Relaxed crystal structures

Tc4Co11Ge5 (R-3m), relaxed in r2SCAN:
{"group": "R-3m", "cell": {"a": 4.11, "c": 50.408}, "sites": [["Tc", "6c", 0, 0, 0.2005], ["Tc", "6c", 0, 0, 0.3986], ["Co", "3a", 0, 0, 0], ["Co", "6c", 0, 0, 0.0487], ["Co", "6c", 0, 0, 0.15], ["Co", "6c", 0, 0, 0.2505], ["Co", "6c", 0, 0, 0.3491], ["Co", "6c", 0, 0, 0.4495], ["Ge", "3b", 0, 0, 0.5], ["Ge", "6c", 0, 0, 0.099], ["Ge", "6c", 0, 0, 0.3013]]}
